Relaxed surfaces of Rb5Cl29Ti24 (C2/m)

Miller indices refer to the conventional cell with roughly a = 33.2 Å, b = 6.4 Å, c = 12.0 Å, beta = 96.6°. A slab's termination, or an adsorbate's site, needn't be the most stable one. Unless it was free, the lattice is the bulk crystal's, which may come from another functional.

A (001) slab (29 Cl, 5 Rb and 24 Ti atoms), relaxed in r2SCAN+rVV10 with the first 24 atoms held:
58
Lattice="6.4093 0 0 3.2046 16.5211 0 0 0 24.7387" pbc="T T F"
Cl 3.205 1.232 11.415
Cl 6.409 1.227 11.408
Cl 1.605 3.978 11.427
Cl 4.804 3.978 11.427
Cl 6.409 6.718 11.418
Cl 4.804 9.458 11.41
Cl 8.014 9.458 11.41
Cl 3.205 12.21 11.398
Cl 6.409 12.217 11.377
Cl 4.807 14.984 11.374
Cl 8.012 14.984 11.374
Cl 3.205 6.715 11.451
Ti 1.605 2.131 13.04
Ti 4.804 2.131 13.04
Ti 1.607 7.63 13.048
Ti 4.803 7.63 13.048
Ti 3.205 10.379 13.029
Ti 6.409 10.384 13.014
Ti 4.805 13.138 13.003
Ti 8.013 13.138 13.003
Ti 3.205 15.891 13.012
Ti 6.409 15.893 13.005
Ti 3.205 4.881 13.059
Ti 6.409 4.882 13.051
Rb 6.409 6.996 7.911
Cl 3.205 0.365 8.003
Rb 6.409 0.367 8.007
Cl 3.205 6.998 7.964
Cl 6.409 3.681 8.116
Cl 6.409 10.297 8.122
Cl 3.205 13.608 8.103
Rb 6.409 13.606 8.117
Rb 3.205 3.678 8.169
Rb 3.205 10.3 8.196
Ti 1.602 0.281 15.125
Ti 4.807 0.281 15.125
Ti 6.409 3.039 15.149
Ti 3.205 8.546 15.149
Ti 6.409 8.55 15.142
Ti 4.808 11.299 15.122
Ti 8.011 11.299 15.122
Ti 3.205 14.048 15.112
Ti 6.409 14.051 15.11
Ti 3.205 3.037 15.154
Ti 1.601 5.793 15.16
Ti 4.808 5.793 15.16
Cl 3.205 12.215 16.74
Cl 6.409 12.217 16.739
Cl 4.807 14.958 16.736
Cl 8.011 14.958 16.736
Cl 3.205 1.184 16.756
Cl 6.409 1.186 16.753
Cl 1.601 3.947 16.777
Cl 4.808 3.947 16.777
Cl 3.205 6.709 16.78
Cl 6.409 6.713 16.776
Cl 4.808 9.469 16.76
Cl 8.01 9.469 16.76

A (100) slab (29 Cl, 5 Rb and 24 Ti atoms), relaxed in r2SCAN+rVV10 with the first 20 atoms held:
58
Lattice="6.4093 0 0 0 12.1913 0 0 0 31.0502" pbc="T T F"
Cl 0 3.284 13.347
Cl 3.205 3.303 13.357
Ti 1.601 1.528 13.939
Ti 4.809 1.528 13.939
Ti 0 11.472 14.415
Ti 3.205 11.48 14.418
Cl 0 6.38 15.028
Rb 3.205 6.409 15.031
Cl 1.605 9.701 14.98
Cl 4.804 9.701 14.98
Cl 1.602 2.76 16.07
Cl 4.807 2.76 16.07
Ti 0 0.974 16.636
Ti 3.205 0.981 16.64
Ti 1.605 10.917 17.11
Ti 4.804 10.917 17.11
Cl 0 9.139 17.673
Cl 3.205 9.146 17.67
Rb 0 5.659 18.224
Cl 3.205 5.659 18.224
Cl 0 1.256 6.955
Cl 3.205 3.474 6.968
Cl 0 4.319 7.752
Ti 1.641 2.406 8.537
Ti 4.768 2.406 8.537
Rb 3.205 6.208 8.623
Ti 0 0.28 9.157
Ti 3.205 0.305 9.247
Cl 1.608 10.636 9.329
Cl 4.801 10.636 9.329
Cl 1.612 3.781 10.528
Cl 4.797 3.781 10.528
Ti 0 2.005 11.255
Ti 3.205 2.036 11.288
Cl 3.205 6.84 11.656
Ti 1.602 11.987 11.737
Ti 4.807 11.987 11.737
Rb 0 6.681 11.996
Cl 0 10.192 12.249
Cl 3.205 10.238 12.263
Cl 0 2.207 18.804
Cl 3.205 2.188 18.803
Ti 1.598 0.426 19.335
Ti 4.811 0.426 19.335
Ti 3.205 10.363 19.737
Ti 0 10.391 19.786
Cl 1.6 8.608 20.479
Cl 4.809 8.608 20.479
Rb 3.205 5.259 21.356
Cl 0 5.363 21.393
Cl 1.587 1.786 21.689
Cl 4.822 1.786 21.689
Ti 3.205 12.173 21.778
Ti 0 12.141 21.975
Ti 1.749 10.064 22.357
Ti 4.66 10.064 22.357
Cl 3.205 8.825 23.878
Cl 0 10.652 24.006

A (601) slab (87 Cl, 15 Rb and 72 Ti atoms), relaxed in r2SCAN+rVV10 with the first 58 atoms held:
174
Lattice="6.4093 0 0 3.2046 43.0057 0 0 0 29.2754" pbc="T T F"
Cl 3.205 37.922 12.541
Rb 6.409 37.948 12.555
Cl 3.205 22.886 13.328
Rb 6.409 22.86 13.314
Cl 4.807 26.632 13.726
Cl 8.012 26.632 13.726
Cl 4.81 41.016 13.748
Cl 8.009 41.016 13.748
Cl 1.605 12.317 13.761
Cl 4.804 12.317 13.761
Ti 3.205 14.175 13.887
Ti 6.409 14.166 13.876
Ti 3.205 28.499 13.874
Ti 6.409 28.494 13.868
Ti 3.205 42.87 13.891
Ti 6.409 42.876 13.897
Rb 6.409 7.847 14.242
Ti 1.601 2.125 14.296
Ti 4.809 2.125 14.296
Cl 3.205 7.909 14.275
Ti 1.598 16.423 14.271
Ti 4.811 16.423 14.271
Ti 4.81 30.76 14.282
Ti 8.009 30.76 14.282
Cl 3.205 3.989 14.426
Cl 6.409 3.975 14.409
Cl 3.205 18.286 14.41
Cl 6.409 18.26 14.39
Cl 3.205 32.62 14.429
Cl 6.409 32.612 14.429
Rb 3.205 36.051 15.23
Cl 6.409 36.051 15.23
Cl 6.409 10.81 16.05
Cl 6.409 25.107 16.034
Cl 3.205 39.482 16.031
Cl 6.409 39.49 16.031
Cl 3.205 10.836 16.07
Cl 3.205 25.121 16.051
Ti 1.607 12.673 16.189
Ti 4.803 12.673 16.189
Rb 3.205 21.249 16.218
Cl 6.409 21.187 16.185
Ti 4.805 26.971 16.164
Ti 8.013 26.971 16.164
Ti 4.81 41.341 16.178
Ti 8.009 41.341 16.178
Ti 3.205 0.602 16.592
Ti 6.409 0.597 16.586
Ti 3.205 14.931 16.585
Ti 6.409 14.921 16.573
Ti 3.205 29.232 16.569
Ti 6.409 29.226 16.563
Cl 1.602 2.464 16.734
Cl 4.807 2.464 16.734
Cl 1.6 16.779 16.699
Cl 4.81 16.779 16.699
Cl 4.81 31.085 16.712
Cl 8.009 31.085 16.712
Cl 6.409 4.624 7.759
Cl 3.205 19.077 7.916
Cl 3.205 33.645 8.001
Cl 3.205 26.409 8.065
Rb 6.409 26.457 8.163
Cl 6.409 20.642 8.536
Cl 3.205 6.613 8.593
Cl 6.409 35.247 8.75
Rb 6.409 11.677 8.764
Cl 1.624 15.152 8.842
Cl 4.785 15.152 8.842
Cl 1.607 1.074 8.927
Cl 4.803 1.074 8.927
Cl 4.791 29.688 8.894
Cl 8.028 29.688 8.894
Cl 3.205 11.062 9.182
Ti 3.205 16.985 9.278
Ti 3.205 31.499 9.314
Ti 6.409 2.845 9.378
Ti 3.205 2.835 9.493
Ti 6.409 16.841 9.475
Ti 6.409 31.385 9.495
Ti 1.646 5.055 9.65
Ti 4.764 5.055 9.65
Cl 6.409 7.147 9.683
Ti 1.428 19.03 9.665
Ti 4.981 19.03 9.665
Ti 4.964 33.561 9.745
Ti 7.854 33.561 9.745
Rb 3.205 39.439 9.78
Cl 6.409 39.419 9.766
Cl 6.409 24.574 10.686
Rb 3.205 24.754 10.749
Rb 3.205 8.621 11.096
Cl 3.205 13.798 11.437
Cl 6.409 13.769 11.416
Cl 3.205 28.192 11.404
Cl 6.409 28.193 11.402
Cl 3.205 42.532 11.413
Cl 6.409 42.557 11.433
Ti 1.603 1.376 11.599
Ti 4.806 1.376 11.599
Ti 1.614 15.635 11.579
Ti 4.795 15.635 11.579
Ti 4.802 30.039 11.582
Ti 8.016 30.039 11.582
Cl 1.61 19.777 11.928
Cl 4.799 19.777 11.928
Ti 3.205 3.625 12.038
Ti 6.409 3.611 11.989
Cl 1.613 5.533 12.015
Cl 4.796 5.533 12.015
Ti 3.205 17.866 11.963
Ti 6.409 17.873 12.016
Ti 3.205 32.274 12
Cl 4.802 34.197 12.035
Cl 8.017 34.197 12.035
Ti 6.409 32.285 12.062
Rb 3.205 6.441 17.033
Cl 6.409 6.25 17.117
Rb 6.409 34.357 17.94
Cl 3.205 34.505 18.04
Ti 6.409 11.191 18.436
Cl 4.819 23.567 18.435
Cl 7.999 23.567 18.435
Ti 6.409 25.474 18.419
Cl 4.804 37.929 18.432
Cl 8.015 37.929 18.432
Ti 6.409 39.836 18.4
Cl 1.593 9.287 18.466
Cl 4.816 9.287 18.466
Ti 3.205 11.203 18.486
Ti 3.205 25.489 18.465
Ti 3.205 39.844 18.459
Ti 1.608 13.438 18.884
Ti 4.801 13.438 18.884
Ti 4.808 27.72 18.862
Ti 8.01 27.72 18.862
Ti 4.8 42.079 18.879
Ti 8.019 42.079 18.879
Cl 6.409 29.542 19.026
Cl 3.205 29.57 19.048
Cl 3.205 0.925 19.061
Cl 6.409 0.931 19.061
Cl 3.205 15.291 19.062
Cl 6.409 15.287 19.053
Rb 6.409 20.553 19.273
Rb 6.409 6.003 20.198
Rb 3.205 32.697 20.617
Cl 6.409 32.683 20.617
Ti 4.965 38.566 20.719
Ti 7.854 38.566 20.719
Cl 3.205 7.582 20.76
Ti 1.538 9.779 20.819
Ti 4.871 9.779 20.819
Cl 3.205 21.962 20.752
Ti 4.848 24.048 20.8
Ti 7.97 24.048 20.8
Ti 6.409 12.007 20.958
Ti 6.409 26.263 20.97
Ti 6.409 40.745 20.967
Ti 3.205 11.939 21.124
Ti 3.205 26.253 21.082
Ti 3.205 40.626 21.142
Cl 4.811 28.023 21.536
Cl 8.007 28.023 21.536
Cl 1.607 13.735 21.558
Cl 4.802 13.735 21.558
Cl 4.786 42.44 21.574
Cl 8.032 42.44 21.574
Cl 6.409 36.876 21.709
Cl 6.409 22.456 21.827
Cl 6.409 8.404 22.191
Cl 3.205 38.486 22.464
Cl 3.205 10.148 22.727
Cl 3.205 24.469 22.695

A (601) slab (145 Cl, 25 Rb and 120 Ti atoms), relaxed in r2SCAN+rVV10 with the first 58 atoms held:
290
Lattice="6.4093 0 0 3.2046 43.0057 0 0 0 38.4573" pbc="T T F"
Rb 3.205 6.236 17.146
Cl 6.409 6.21 17.132
Cl 3.205 34.18 17.919
Rb 6.409 34.154 17.905
Cl 1.605 9.305 18.339
Cl 4.804 9.305 18.339
Cl 4.807 37.926 18.317
Cl 8.012 37.926 18.317
Cl 4.804 23.61 18.352
Cl 8.014 23.61 18.352
Ti 3.205 11.164 18.488
Ti 6.409 11.158 18.482
Ti 3.205 25.469 18.478
Ti 6.409 25.459 18.467
Ti 3.205 39.793 18.465
Ti 6.409 39.788 18.459
Rb 6.409 19.141 18.833
Ti 1.601 13.419 18.887
Ti 4.809 13.419 18.887
Cl 3.205 19.203 18.866
Ti 4.811 27.717 18.862
Ti 8.007 27.717 18.862
Ti 4.81 42.054 18.873
Ti 8.009 42.054 18.873
Cl 3.205 0.9 19.02
Cl 6.409 0.908 19.02
Cl 3.205 15.283 19.017
Cl 6.409 15.269 19
Cl 3.205 29.58 19.001
Cl 6.409 29.553 18.981
Cl 3.205 4.339 19.821
Rb 6.409 4.339 19.821
Cl 3.205 7.778 20.622
Cl 6.409 7.77 20.622
Cl 6.409 22.104 20.641
Cl 3.205 36.415 20.642
Cl 6.409 36.401 20.625
Cl 3.205 22.13 20.661
Ti 1.605 9.629 20.769
Ti 4.804 9.629 20.769
Ti 4.803 23.967 20.78
Ti 8.016 23.967 20.78
Rb 3.205 32.542 20.809
Cl 6.409 32.481 20.776
Ti 4.805 38.264 20.755
Ti 8.013 38.264 20.755
Ti 3.205 11.896 21.183
Ti 6.409 11.891 21.177
Ti 3.205 26.224 21.176
Ti 6.409 26.214 21.164
Ti 3.205 40.526 21.16
Ti 6.409 40.52 21.154
Cl 1.602 13.757 21.325
Cl 4.807 13.757 21.325
Cl 4.81 28.073 21.29
Cl 8.009 28.073 21.29
Cl 4.81 42.379 21.303
Cl 8.009 42.379 21.303
Cl 6.411 4.746 7.795
Cl 3.201 18.991 7.823
Cl 3.206 33.78 8.088
Cl 3.201 26.355 8.328
Cl 6.406 20.55 8.394
Rb 6.406 26.371 8.396
Cl 3.204 6.731 8.655
Rb 6.499 11.508 8.752
Cl 1.621 15.085 8.816
Cl 4.782 15.087 8.823
Cl 1.608 1.195 8.927
Cl 4.801 1.195 8.927
Cl 4.792 29.809 8.92
Cl 8.029 29.809 8.92
Cl 6.41 35.371 8.865
Cl 3.295 11.05 9.15
Ti 3.202 16.923 9.217
Ti 6.409 2.957 9.397
Ti 6.407 16.782 9.426
Ti 3.205 31.615 9.364
Ti 3.204 2.948 9.522
Ti 1.423 18.974 9.571
Ti 4.98 18.974 9.571
Ti 6.41 31.498 9.551
Ti 1.646 5.169 9.692
Ti 4.765 5.168 9.691
Cl 6.408 7.25 9.726
Ti 4.965 33.67 9.832
Ti 7.856 33.67 9.832
Rb 3.193 39.45 9.976
Cl 6.398 39.458 9.971
Cl 6.406 24.522 10.942
Rb 3.201 24.68 11.034
Rb 3.285 8.724 11.205
Cl 6.406 13.725 11.395
Cl 3.2 13.753 11.413
Cl 3.206 28.278 11.403
Cl 6.41 28.277 11.4
Cl 3.205 42.623 11.391
Cl 6.41 42.649 11.41
Ti 1.609 15.591 11.542
Ti 4.792 15.59 11.54
Ti 1.605 1.466 11.603
Ti 4.806 1.466 11.603
Ti 4.802 30.123 11.609
Ti 8.019 30.123 11.608
Cl 1.607 19.735 11.82
Cl 4.796 19.735 11.82
Ti 3.201 17.826 11.887
Ti 6.412 3.697 12.012
Ti 6.406 17.836 11.959
Ti 3.206 3.711 12.083
Cl 1.615 5.616 12.056
Cl 4.798 5.613 12.056
Ti 3.206 32.351 12.062
Ti 6.41 32.359 12.142
Cl 4.806 34.265 12.129
Cl 8.014 34.265 12.129
Cl 3.197 37.609 12.52
Rb 6.402 37.743 12.621
Cl 3.202 22.606 13.473
Rb 6.407 22.599 13.484
Cl 1.602 12.276 13.743
Cl 4.803 12.276 13.742
Cl 4.808 26.688 13.708
Cl 8.013 26.688 13.708
Cl 4.81 41.063 13.71
Cl 8.01 41.063 13.71
Ti 3.202 14.15 13.853
Ti 6.407 14.145 13.855
Ti 3.206 28.556 13.865
Ti 6.41 28.552 13.86
Ti 3.205 42.923 13.869
Ti 6.41 42.93 13.868
Ti 1.601 16.404 14.228
Ti 4.804 16.404 14.228
Ti 1.6 2.173 14.309
Ti 4.811 2.174 14.309
Cl 3.223 7.953 14.275
Cl 3.202 18.292 14.301
Cl 6.407 18.281 14.335
Ti 4.806 30.808 14.318
Ti 8.014 30.808 14.318
Cl 6.41 4.046 14.426
Cl 3.206 4.069 14.492
Rb 6.428 7.704 14.467
Cl 3.206 32.682 14.484
Cl 6.41 32.679 14.533
Cl 6.405 36.059 15.338
Rb 3.2 36.084 15.357
Cl 6.408 10.799 16.047
Cl 3.205 25.138 16.039
Cl 6.41 25.125 16.022
Cl 3.205 39.502 16.016
Cl 6.41 39.512 16.018
Cl 3.203 10.838 16.075
Ti 1.604 12.673 16.178
Ti 4.802 12.673 16.178
Ti 4.805 26.991 16.154
Ti 8.015 26.991 16.154
Ti 4.811 41.364 16.159
Ti 8.009 41.364 16.159
Cl 6.408 21.125 16.323
Rb 3.204 21.17 16.338
Ti 3.205 0.621 16.585
Ti 6.41 0.615 16.582
Ti 3.203 14.93 16.566
Ti 6.408 14.924 16.556
Ti 6.41 29.246 16.566
Ti 3.205 29.251 16.574
Cl 1.601 2.484 16.749
Cl 4.81 2.484 16.749
Cl 1.601 16.785 16.658
Cl 4.806 16.784 16.658
Cl 4.809 31.101 16.747
Cl 8.011 31.101 16.747
Rb 3.214 17.592 21.668
Cl 6.418 17.56 21.661
Rb 3.255 2.436 22.349
Cl 6.458 2.496 22.369
Cl 1.595 6.192 22.872
Cl 4.804 6.191 22.872
Cl 1.603 20.598 22.911
Cl 4.807 20.598 22.911
Cl 4.798 34.896 22.921
Cl 8.012 34.896 22.921
Ti 3.2 8.053 23.05
Ti 6.405 8.057 23.055
Ti 6.409 22.446 23.074
Ti 3.205 22.45 23.08
Ti 6.405 36.743 23.063
Ti 3.2 36.753 23.072
Rb 6.422 30.446 23.27
Cl 3.218 30.514 23.343
Ti 1.6 10.315 23.485
Ti 4.799 10.314 23.484
Ti 4.809 24.7 23.491
Ti 8.01 24.7 23.491
Ti 4.805 38.992 23.474
Ti 8.005 38.992 23.474
Cl 3.2 12.168 23.628
Cl 6.405 12.176 23.629
Cl 3.204 26.571 23.621
Cl 6.409 26.554 23.597
Cl 6.404 40.825 23.582
Cl 3.2 40.867 23.614
Rb 6.43 15.635 24.207
Cl 3.226 15.67 24.238
Rb 0.099 1.023 25.041
Cl 3.193 4.589 25.105
Cl 3.205 19.031 25.13
Cl 6.4 33.322 25.14
Cl 6.398 4.61 25.168
Cl 6.41 19.027 25.178
Cl 3.196 33.363 25.212
Cl 3.303 0.722 25.301
Ti 1.589 6.484 25.31
Ti 4.799 6.484 25.311
Ti 1.6 20.904 25.339
Ti 4.81 20.904 25.339
Ti 4.793 35.219 25.348
Ti 8.009 35.219 25.349
Ti 3.194 8.732 25.769
Ti 6.399 8.738 25.767
Ti 3.205 23.153 25.791
Ti 6.41 23.155 25.79
Ti 3.197 37.468 25.79
Ti 6.402 37.46 25.783
Cl 1.595 10.598 25.937
Cl 4.794 10.599 25.936
Cl 4.807 25.028 25.942
Cl 8.013 25.028 25.943
Cl 4.802 39.338 25.933
Cl 8.001 39.34 25.934
Rb 3.25 29.038 26.056
Cl 6.451 28.754 26.292
Rb 3.232 13.96 26.931
Cl 6.436 14.111 27.044
Cl 1.6 3.016 27.517
Cl 4.779 3.034 27.516
Ti 3.185 4.927 27.518
Cl 1.6 17.456 27.54
Cl 4.81 17.455 27.541
Ti 3.205 19.362 27.517
Cl 7.99 31.783 27.548
Ti 6.398 33.68 27.545
Ti 6.396 4.94 27.585
Ti 6.41 19.37 27.601
Cl 4.806 31.778 27.552
Ti 3.194 33.69 27.618
Ti 1.587 7.166 28.02
Ti 4.787 7.164 28.021
Ti 4.815 21.598 28.05
Ti 8.005 21.598 28.049
Ti 4.79 35.92 28.054
Ti 8.004 35.92 28.054
Cl 3.187 8.989 28.229
Cl 6.391 9.014 28.248
Cl 3.205 23.45 28.259
Cl 6.41 23.46 28.265
Cl 3.192 37.772 28.269
Cl 6.397 37.769 28.264
Rb 6.7 42.869 28.28
Rb 6.674 28.213 29.281
Cl 3.245 12.233 29.571
Rb 6.449 12.24 29.563
Cl 6.362 1.386 29.821
Ti 1.768 18.065 29.832
Ti 4.642 18.065 29.833
Cl 3.172 30.052 29.828
Ti 1.61 3.439 29.887
Ti 4.738 3.448 29.888
Ti 4.845 32.2 29.91
Ti 7.939 32.2 29.908
Ti 3.169 5.655 30.094
Ti 3.205 20.244 30.101
Ti 6.387 34.422 30.1
Ti 6.377 5.655 30.207
Ti 6.41 20.109 30.298
Ti 3.182 34.374 30.254
Cl 1.578 7.41 30.7
Cl 4.768 7.408 30.693
Cl 4.787 36.152 30.73
Cl 7.991 36.153 30.726
Cl 3.169 1.807 30.82
Cl 3.204 16.386 30.848
Cl 4.829 21.92 30.752
Cl 7.99 21.921 30.752
Cl 6.384 30.73 31.153
Cl 6.41 17.954 31.577
Cl 6.377 3.847 31.789
Cl 3.189 32.554 31.824

A (601) slab (87 Cl, 15 Rb and 72 Ti atoms), relaxed in r2SCAN+rVV10 with the first 58 atoms held:
174
Lattice="6.4093 0 0 3.2046 43.0057 0 0 0 28.914" pbc="T T F"
Rb 6.409 0.272 12.541
Cl 3.205 0.298 12.555
Cl 1.602 4.045 12.953
Cl 4.807 4.045 12.953
Cl 1.599 18.429 12.975
Cl 4.81 18.429 12.975
Cl 4.81 32.735 12.988
Cl 8.009 32.735 12.988
Ti 3.205 5.911 13.101
Ti 6.409 5.907 13.095
Ti 3.205 20.282 13.118
Ti 6.409 20.288 13.124
Ti 3.205 34.584 13.102
Ti 6.409 34.594 13.114
Ti 1.599 8.173 13.509
Ti 4.81 8.173 13.509
Ti 4.805 22.544 13.523
Ti 8.013 22.544 13.523
Rb 3.205 28.266 13.469
Cl 6.409 28.327 13.502
Ti 4.803 36.841 13.498
Ti 8.016 36.841 13.498
Cl 3.205 24.393 13.636
Cl 3.205 38.678 13.617
Cl 6.409 38.704 13.637
Cl 3.205 10.033 13.656
Cl 6.409 10.025 13.656
Cl 6.409 24.407 13.653
Rb 3.205 13.463 14.457
Cl 6.409 13.463 14.457
Cl 3.205 2.533 15.278
Cl 6.409 2.519 15.261
Cl 3.205 16.894 15.258
Cl 6.409 16.902 15.258
Cl 3.205 31.228 15.277
Cl 6.409 31.255 15.297
Ti 1.604 4.383 15.391
Ti 4.805 4.383 15.391
Ti 1.599 18.754 15.405
Ti 4.81 18.754 15.405
Ti 4.811 33.091 15.416
Ti 8.007 33.091 15.416
Cl 3.205 41.605 15.412
Rb 6.409 41.667 15.445
Ti 3.205 6.644 15.796
Ti 6.409 6.638 15.79
Ti 3.205 21.015 15.813
Ti 6.409 21.02 15.819
Ti 3.205 35.339 15.8
Ti 6.409 35.349 15.812
Cl 1.599 8.498 15.939
Cl 4.81 8.498 15.939
Cl 4.804 37.198 15.926
Cl 8.014 37.198 15.926
Cl 4.807 22.882 15.961
Cl 8.012 22.882 15.961
Cl 3.205 26.628 16.359
Rb 6.409 26.654 16.373
Cl 3.205 25.038 6.988
Cl 6.409 39.489 7.142
Cl 3.205 11.044 7.227
Cl 6.409 27.039 7.838
Cl 3.205 41.048 7.752
Cl 6.409 12.656 7.991
Rb 3.205 32.051 8.02
Cl 1.623 7.086 8.122
Cl 4.787 7.086 8.122
Cl 4.83 35.566 8.071
Cl 7.989 35.566 8.071
Cl 4.812 21.494 8.153
Cl 8.007 21.494 8.153
Cl 6.409 31.466 8.421
Ti 3.205 8.899 8.54
Ti 6.409 37.4 8.505
Ti 3.205 23.262 8.606
Ti 6.409 8.782 8.718
Ti 6.409 23.254 8.721
Ti 3.205 37.253 8.703
Ti 4.85 25.475 8.879
Ti 7.969 25.475 8.879
Cl 3.205 27.557 8.905
Ti 4.631 39.443 8.892
Ti 8.188 39.443 8.892
Ti 1.445 10.961 8.971
Ti 4.964 10.961 8.971
Rb 3.205 16.82 9.066
Cl 6.409 16.835 9.069
Cl 6.409 2.04 9.961
Rb 3.205 2.181 10.033
Rb 6.409 29.04 10.364
Cl 3.205 5.592 10.624
Cl 6.409 5.609 10.639
Cl 3.205 19.946 10.639
Cl 3.205 34.186 10.643
Cl 6.409 19.973 10.661
Cl 6.409 34.213 10.663
Ti 1.603 7.445 10.808
Ti 4.806 7.445 10.808
Ti 4.809 21.795 10.825
Ti 8.01 21.795 10.825
Ti 4.819 36.05 10.805
Ti 8 36.05 10.805
Ti 3.205 9.679 11.227
Ti 3.205 24.031 11.219
Cl 4.818 25.95 11.243
Cl 8.001 25.95 11.243
Ti 3.205 38.29 11.244
Ti 6.409 38.281 11.19
Cl 4.815 40.192 11.153
Cl 8.003 40.192 11.153
Ti 6.409 9.689 11.288
Cl 1.606 11.595 11.26
Cl 4.803 11.595 11.26
Ti 6.409 24.044 11.267
Cl 3.205 15.017 11.646
Rb 6.409 15.159 11.745
Rb 6.409 11.768 17.169
Cl 3.205 11.91 17.268
Ti 6.409 2.883 17.647
Ti 6.409 17.237 17.626
Cl 1.591 0.977 17.671
Cl 4.818 0.977 17.671
Ti 3.205 2.896 17.695
Cl 1.606 15.331 17.654
Cl 4.803 15.331 17.654
Ti 3.205 17.247 17.687
Ti 6.409 31.643 17.67
Ti 3.205 31.651 17.724
Cl 4.799 29.74 17.761
Cl 8.02 29.74 17.761
Ti 1.601 5.131 18.089
Ti 4.809 5.131 18.089
Ti 1.603 19.481 18.106
Ti 4.806 19.481 18.106
Ti 4.795 33.882 18.109
Ti 8.024 33.882 18.109
Cl 3.205 6.981 18.275
Cl 6.409 6.954 18.253
Cl 3.205 21.335 18.29
Cl 6.409 21.317 18.275
Cl 3.205 35.719 18.251
Cl 6.409 35.746 18.271
Rb 3.205 40.892 18.55
Rb 3.205 24.746 18.881
Cl 6.409 24.887 18.953
Rb 3.205 10.107 19.848
Cl 6.409 10.092 19.845
Ti 1.445 15.966 19.943
Ti 4.964 15.966 19.943
Ti 1.56 1.451 20.035
Ti 4.85 1.451 20.035
Ti 4.983 30.489 20.022
Ti 7.836 30.489 20.022
Cl 6.409 42.376 20.009
Ti 6.409 3.673 20.193
Ti 6.409 18.145 20.196
Ti 6.409 32.679 20.211
Ti 3.205 3.664 20.308
Ti 3.205 18.028 20.374
Ti 3.205 32.533 20.409
Cl 3.205 38.467 20.493
Cl 1.597 5.433 20.761
Cl 4.812 5.433 20.761
Cl 1.623 19.84 20.792
Cl 4.787 19.84 20.792
Cl 4.784 34.366 20.843
Cl 8.034 34.366 20.843
Cl 6.409 14.271 20.923
Rb 6.409 37.881 20.894
Cl 3.205 42.893 21.076
Cl 6.409 28.885 21.162
Cl 3.205 15.883 21.687
Cl 3.205 30.443 21.772
Cl 3.205 1.888 21.926

A (40-1) slab (58 Cl, 10 Rb and 48 Ti atoms), relaxed in r2SCAN+rVV10 with the first 40 atoms held:
116
Lattice="6.4093 0 0 3.2046 26.6118 0 0 0 30.0277" pbc="T T F"
Cl 6.409 13.96 12.838
Ti 1.607 8.591 12.911
Ti 4.803 8.591 12.911
Rb 3.205 13.901 12.875
Ti 3.205 21.928 12.895
Ti 6.409 21.936 12.894
Cl 3.205 4.831 13.732
Cl 6.409 4.853 13.728
Cl 4.81 18.172 13.69
Cl 8.009 18.172 13.69
Cl 1.605 10.865 13.832
Cl 4.804 10.865 13.832
Cl 3.205 24.186 13.858
Cl 6.409 24.181 13.865
Rb 3.205 1.348 14.294
Cl 6.409 1.373 14.279
Ti 4.81 20.432 14.64
Ti 8.009 20.432 14.64
Ti 3.205 7.107 14.659
Ti 6.409 7.122 14.656
Ti 3.205 9.816 15.372
Ti 6.409 9.831 15.369
Ti 4.81 23.117 15.388
Ti 8.009 23.117 15.388
Cl 3.205 15.565 15.749
Rb 6.409 15.59 15.734
Cl 1.6 6.073 16.195
Cl 4.81 6.073 16.195
Cl 3.205 19.364 16.169
Cl 6.409 19.368 16.162
Cl 3.205 12.085 16.299
Cl 6.409 12.107 16.296
Cl 4.81 25.378 16.337
Cl 8.009 25.378 16.337
Ti 1.598 8.347 17.117
Ti 4.811 8.347 17.117
Ti 3.205 21.622 17.132
Ti 6.409 21.614 17.133
Cl 3.205 2.978 17.19
Rb 6.409 3.037 17.153
Cl 4.811 17.879 7.428
Cl 8.008 17.879 7.428
Cl 6.409 4.615 7.497
Cl 3.205 4.239 7.622
Ti 3.205 19.405 8.451
Ti 6.409 19.387 8.497
Cl 3.205 25.421 8.453
Ti 1.747 5.953 8.584
Ti 4.662 5.953 8.584
Rb 6.409 25.183 8.603
Cl 1.58 8.329 8.822
Cl 4.83 8.329 8.822
Cl 3.205 21.754 8.825
Cl 6.409 21.769 8.814
Cl 3.205 13.779 9.627
Rb 6.409 13.044 9.868
Ti 4.787 17.89 9.902
Ti 8.032 17.89 9.902
Ti 3.205 4.324 10.045
Ti 6.409 4.593 10.038
Ti 4.804 20.773 10.445
Ti 8.015 20.773 10.445
Ti 3.205 7.396 10.455
Ti 6.409 7.378 10.511
Cl 6.409 16.724 11.222
Cl 3.205 0.151 11.279
Cl 3.205 16.778 11.334
Cl 1.551 3.277 11.398
Cl 4.859 3.277 11.398
Cl 3.205 9.676 11.362
Cl 6.409 9.682 11.355
Cl 4.808 23.044 11.369
Cl 8.011 23.044 11.369
Rb 3.205 26.539 11.416
Ti 3.205 19.215 12.138
Ti 6.409 19.21 12.113
Ti 1.613 5.846 12.169
Ti 4.796 5.846 12.169
Ti 1.591 11.092 17.859
Ti 4.818 11.092 17.859
Ti 3.205 24.334 17.889
Ti 6.409 24.339 17.915
Cl 1.654 13.661 18.63
Cl 4.755 13.661 18.63
Rb 3.205 17.011 18.612
Cl 6.409 0.16 18.693
Cl 3.205 7.256 18.673
Cl 6.409 7.262 18.666
Cl 6.409 16.787 18.749
Cl 4.808 20.505 18.659
Cl 8.011 20.505 18.659
Cl 3.205 0.214 18.806
Ti 3.205 9.56 19.517
Ti 6.409 9.542 19.573
Ti 4.804 22.776 19.583
Ti 8.015 22.776 19.583
Ti 3.205 12.345 19.989
Ti 6.409 12.614 19.983
Ti 4.787 25.659 20.126
Ti 8.032 25.659 20.126
Rb 3.205 3.894 20.16
Cl 6.409 3.159 20.401
Cl 1.625 8.609 21.206
Cl 4.784 8.609 21.206
Cl 3.205 21.796 21.202
Cl 6.409 21.781 21.214
Ti 1.458 10.985 21.443
Ti 4.952 10.985 21.443
Rb 6.409 18.366 21.425
Ti 6.409 24.162 21.531
Cl 3.205 18.129 21.575
Ti 3.205 24.144 21.577
Cl 6.409 12.699 22.405
Cl 3.205 12.323 22.531
Cl 4.811 25.671 22.6
Cl 8.008 25.671 22.6
